Computed properties of Cs3NbAl2Ge3 (P-62m)

This crystal was modelled from Cs3NbAl2C3 (P-62m; itself a randomly generated crystal) by replacing C by Ge.

How was it computed?
The geometry is from PBE (Quantum ESPRESSO, 40 Ry cutoff) under symmetry constraints. Values from the machine-learned potential PET-OMat-S follow a separate relaxation.

Computing times, on virtual CPUs of a shared server
Method | k-points | One run
PBE (Quantum ESPRESSO) | 6×6×6 | 2.4 min on 6 CPUs
MS2 (GPAW) | 6×6×6 | not given
PET-OMat-S | n/a | under 1 s on 1 CPU
One run is the wall time to compute the 9-atom cell from scratch, at fixed geometry with those k-points, plus any analysis of its bands, orbitals and charges, which differs between methods.

The density of states is a broadened average over interpolated bands, and can be 20% or more from the value at the Fermi level itself.

Where are the atoms?
data_Cs3NbAl2Ge3
_symmetry_space_group_name_H-M 'P-62m'
_symmetry_Int_Tables_number 189
_cell_length_a 7.599
_cell_length_b 7.599
_cell_length_c 6.367
_cell_angle_alpha 90
_cell_angle_beta 90
_cell_angle_gamma 120
loop_
_atom_site_label
_atom_site_fract_x
_atom_site_fract_y
_atom_site_fract_z
Ge1 0 0.6641 0
Al1 0.3333 0.6667 0
Nb1 0 0 0
Cs1 0 0.3278 0.5

What does the calculation predict?
Property | PBE | PET-OMat-S
Formation energy (eV/atom) | 0.174 | 0.161
Volume per atom (Å³) | 35.38 | 35.12
Bulk modulus (GPa) | n/a | 27
Density of states at E_F (states/eV per atom) | 0.90 | n/a

It has no band gap in PBE.

What is known of its stability?
At 0 K, PET-OMat-S finds no imaginary vibration in a supercell of 72 atoms. In PBE it is unstable against its elements.